Relaxed surfaces of KAl7Si2F30 (R-3m)

Miller indices refer to the conventional cell with roughly a = 6.8 Å, c = 45.2 Å. A slab's termination, or an adsorbate's site, needn't be the most stable one. Unless it was free, the lattice is the bulk crystal's, which may come from another functional.

A (10-11) slab (14 Al, 60 F, 2 K and 4 Si atoms), relaxed in r2SCAN with the first 23 atoms held:
80
Lattice="6.7686 0 0 -3.3843 15.1598 0 0 0 27.5252" pbc="T T F"
F 0 3.317 11.901
F -2.117 12.125 11.988
F 2.117 12.125 11.988
Si 3.384 5.867 12.064
F 3.384 14.305 12.441
F 2.161 6.74 12.663
F 4.608 6.74 12.663
F 2.107 2.743 13.214
F 4.662 2.743 13.214
Al 3.384 12.65 13.159
F 3.384 4.901 13.593
K 0 7.958 13.763
F 3.384 11.014 13.932
F -2.107 13.172 14.311
F 2.107 13.172 14.311
Al 3.384 3.265 14.366
F 2.161 9.176 14.862
F 4.608 9.176 14.862
F 3.384 1.611 15.085
F 2.117 3.79 15.537
F 4.652 3.79 15.537
Si 3.384 10.048 15.461
F 0 12.598 15.625
F -0.015 2.852 7.184
F -0.526 9.694 7.883
F 1.757 9.192 8.543
F -1.443 12.54 8.495
Al -0.003 2.457 8.755
F 0.969 11.47 8.757
K 4.112 8.519 9.115
F -0.036 0.795 9.154
Si 0.395 9.802 9.202
F 1.307 3.07 9.676
F 5.46 3.066 9.689
F -0.088 8.408 9.901
F 3.341 11.714 9.856
F -1.055 10.566 10.053
Al -1.674 12.304 10.14
F 2.133 13.917 10.155
Al 1.657 12.138 10.306
F -2.117 14.059 10.321
F 3.397 6.485 10.556
F 1.242 10.299 10.644
F 0.018 12.704 10.711
Al 3.344 15.084 10.85
F 3.378 2.457 11.009
F 5.48 1.132 11.335
F 1.199 1.179 11.341
Al 1.709 2.895 11.522
Al 5.051 2.891 11.521
F 2.181 4.634 11.483
F 4.593 4.63 11.489
F 1.003 6.409 15.571
F -2.169 11.303 15.981
F 2.164 11.304 15.975
Al -1.704 13.02 16.055
Al 1.707 13.021 16.056
F -1.218 14.727 16.138
F 1.257 14.747 16.142
F -0.796 7.679 16.281
F 3.386 13.459 16.511
Al 3.403 0.813 16.696
F 0.014 3.262 16.807
Si 0.187 6.58 16.957
F 3.372 9.495 16.951
F -1.096 5.542 17.136
F 2.083 1.813 17.181
F 4.678 1.865 17.262
Al 5.121 3.662 17.396
Al 1.679 3.581 17.491
F 3.403 4.1 17.603
F 1.201 5.341 17.592
F 1.301 12.835 17.848
F -1.3 12.834 17.852
F 0.647 7.515 18.135
F 0.013 15.07 18.351
Al 0 13.429 18.825
F 5.48 3.716 19.005
F 1.465 3.256 19.101
F 0.004 13.03 20.385

A (11-23) slab (28 Al, 120 F, 4 K and 8 Si atoms), relaxed in r2SCAN with the first 60 atoms held:
160
Lattice="11.7235 0 0 -1.9539 15.4096 0 0 0 28.7747" pbc="T T F"
F 10.26 0.105 12.006
F 0.706 5.669 12.004
F 6.599 9.799 12.028
F 2.516 1.425 12.303
Al 4.888 9.349 12.346
F -1.223 11.132 12.316
F -0.696 7.56 12.449
Al -0.974 9.346 12.358
Si 3.908 2.552 12.556
F 5.321 3.32 12.729
F 3.176 8.894 12.685
F 0.738 9.617 12.837
F 9.039 13.185 12.778
K 7.816 4.36 12.964
F 4.638 10.945 13.149
F 1.216 14.513 13.09
F 10.311 5.4 13.198
F -1.222 15.236 13.242
Si 0 6.169 13.371
F 4.604 1.16 13.478
F 1.392 7.296 13.624
F 3.177 12.998 13.611
Al 2.928 14.784 13.57
Al 8.789 14.781 13.581
F 3.201 3.051 13.923
F 5.371 8.615 13.921
F 7.078 14.331 13.899
Al 1.947 8.976 14.003
F 10.248 9.336 14.084
F 4.639 15.05 14.071
F 10.465 0.946 14.429
F 0.706 5.132 14.391
F 2.447 10.667 14.383
Al 3.908 11.693 14.614
F 9.063 2.845 14.837
F -0.696 7.031 14.8
F 5.369 12.72 14.846
F 9.291 14.05 15.145
F 3.176 8.337 15.158
Al 5.868 14.411 15.226
F 6.568 4.926 15.306
F 0.738 9.056 15.33
F 2.445 14.771 15.307
F 8.378 0.681 15.604
Al -0.974 8.606 15.648
F 4.638 10.389 15.618
Al 4.888 8.603 15.659
F 5.166 6.817 15.75
Si 9.77 1.808 15.858
F 11.182 2.577 16.031
F 9.038 8.15 15.987
F 6.599 8.873 16.139
F 3.177 12.442 16.08
K 1.954 3.617 16.265
F 7.078 13.77 16.391
F 4.449 4.657 16.499
F -1.223 10.201 16.451
F 4.639 14.493 16.544
Si 5.862 5.425 16.672
F 10.465 0.417 16.78
F 3.024 12.847 6.903
F -0.821 9.617 7.65
F 4.164 9.865 7.659
F 7.851 1.58 7.777
F 5.125 14.297 8.05
F 10.17 3.181 8.311
Al 3.846 13.096 8.266
F 11.205 0.254 8.555
F 4.743 0.588 8.653
Al 7.7 0.351 8.809
F 6.652 6.272 8.866
F 4.763 11.843 8.994
Al 4.968 9.976 9.082
F 5.228 8.2 9.221
Al -0.601 10.234 9.155
F 1.004 10.744 9.238
F -0.581 5.106 9.368
F 9.151 9.681 9.484
F 6.651 10.283 9.456
Si 10.65 3.601 9.743
F 3.151 13.75 9.676
F 7.046 15.127 9.699
K 2.094 5.172 9.787
F -1.259 11.763 9.798
F 4.523 6.064 10.037
Al 10.777 0.171 10.163
F 6.661 0.521 10.162
F 0.388 3.166 10.243
Si 5.943 6.851 10.163
Al 4.836 0.125 10.265
F 10.178 1.871 10.303
F 9.021 13.767 10.335
F 7.296 8.011 10.403
F 1.195 15.081 10.586
F -0.464 9.262 10.658
Al 7.894 9.702 10.683
F 4.346 10.043 10.739
F 0.727 0.421 10.809
F 9.542 4.051 10.802
F 4.585 1.707 11.127
F 8.283 11.42 11.112
F 6.614 5.892 11.289
Al 9.752 12.456 11.278
F 3.204 3.617 11.568
F 5.17 7.771 11.562
F -0.497 13.461 11.562
F 9.03 9.08 11.942
F 3.398 14.806 11.863
Al -0.012 15.156 11.899
Al 8.776 14.049 16.824
Al 2.921 14.027 16.864
F 7.276 6.552 16.953
F 8.998 12.257 16.978
F 9.088 2.3 17.247
F -0.447 7.841 17.22
F 1.188 13.564 17.155
Al 7.785 8.231 17.318
F 4.367 8.549 17.394
F -1.281 14.216 17.442
F 3.027 1.949 17.676
F 6.581 4.351 17.662
F 8.303 9.937 17.699
F 4.567 0.124 17.871
Al 9.75 10.943 17.909
F 5.216 6.242 18.1
F -0.516 11.953 18.254
F 3.44 13.273 18.426
F 9.084 7.672 18.483
Al 0.075 13.652 18.534
F 6.53 8.372 18.625
F 8.227 14.08 18.63
F 2.301 0.002 18.765
F 0.394 3.421 18.85
Al -0.895 7.97 18.898
Si 3.539 1.23 19.028
Al 4.828 7.772 18.952
F 10.433 9.683 19.033
K 7.344 2.156 19.127
F 3.026 6.978 19.088
F 4.853 2.144 19.232
F 0.871 8.564 19.266
F 8.964 11.696 19.452
F 3.639 9.207 19.669
F 1.351 13.278 19.67
F 11.508 1.122 19.821
F -0.712 6.703 19.929
F -1.174 13.73 19.94
F 4.582 14.997 19.888
Si -0.285 2.672 20.04
F 9.907 3.035 20.045
Al 8.887 13.323 20.023
Al 3.191 14.021 20.028
F 2.57 1.969 20.078
Al 2.334 8.171 20.112
F 4.121 0.108 20.251
F 5.109 7.34 20.533
F 3.353 13.04 21.333
F 0.317 3.083 21.407
F 8.141 13.595 21.431
F 1.97 7.967 21.68

A (01-12) slab (14 Al, 60 F, 2 K and 4 Si atoms), relaxed in r2SCAN with the first 42 atoms held:
80
Lattice="6.7686 0 0 0 15.533 0 0 0 29.6283" pbc="T T F"
K 3.384 4.817 11.978
Al 0 12.584 11.978
F 1.267 0.288 12.063
F 5.501 0.288 12.063
F 1.265 13.418 12.949
F 5.503 13.418 12.949
F 3.384 14.802 13.049
F 0 11.197 13.127
Al 0 9.395 13.174
F 0 7.588 13.279
F 1.223 5.535 13.453
F 5.545 5.535 13.453
Al 1.698 15.033 13.627
Al 5.071 15.033 13.627
F 3.384 3.157 14.124
F 0 15.269 14.188
F 2.179 1.097 14.329
F 4.589 1.097 14.329
Si 0 6.12 14.335
F 1.278 9.448 14.438
F 5.491 9.448 14.438
F 2.107 14.245 15.19
F 4.662 14.245 15.19
Si 3.384 2.04 15.293
F 1.205 7.063 15.299
F 5.563 7.063 15.299
F 3.384 8.423 15.441
F 0 5.002 15.504
Al 1.686 8.66 16.001
Al 5.082 8.66 16.001
F 2.161 2.624 16.175
F 4.608 2.624 16.175
F 3.384 0.572 16.35
F 3.384 12.495 16.501
Al 3.384 14.298 16.454
F 0 8.891 16.58
F 2.119 10.274 16.679
F 4.65 10.274 16.679
F 2.117 7.871 17.565
F 4.652 7.871 17.565
K 0 3.342 17.651
Al 3.384 11.109 17.651
F 2.899 6.859 8.087
F 4.671 10.649 8.744
F 1.91 11.103 8.788
F 2.219 8.628 9.469
Si 3.244 7.25 9.567
F 0.002 1.233 9.723
F 4.246 5.964 9.831
F 4.497 8.268 9.88
F 6.743 9.808 9.901
Al 1.698 10.257 10.2
Al 5.037 10.183 10.287
F 6.764 13.995 10.708
F 2.298 6.762 10.787
Al 0.001 0.134 10.906
F 3.362 10.343 10.937
F 5.495 11.82 11.014
F 1.282 11.827 11.082
F 1.269 9.381 11.907
F 5.454 9.391 11.946
F 2.116 14.311 17.721
F 4.699 14.302 17.682
F 2.102 11.865 18.547
F 4.658 11.872 18.615
Al 3.384 8.026 18.723
F 0.022 13.35 18.691
F 1.086 1.397 18.841
F 3.389 9.697 18.92
Al 5.116 13.509 19.341
Al 1.686 13.435 19.428
F 3.41 13.885 19.727
F 5.656 15.424 19.748
F 5.907 2.196 19.797
F 3.382 6.926 19.905
Si 0.14 0.909 20.061
F 1.166 15.064 20.16
F 1.474 12.589 20.84
F 5.482 13.043 20.884
F 0.485 1.3 21.541
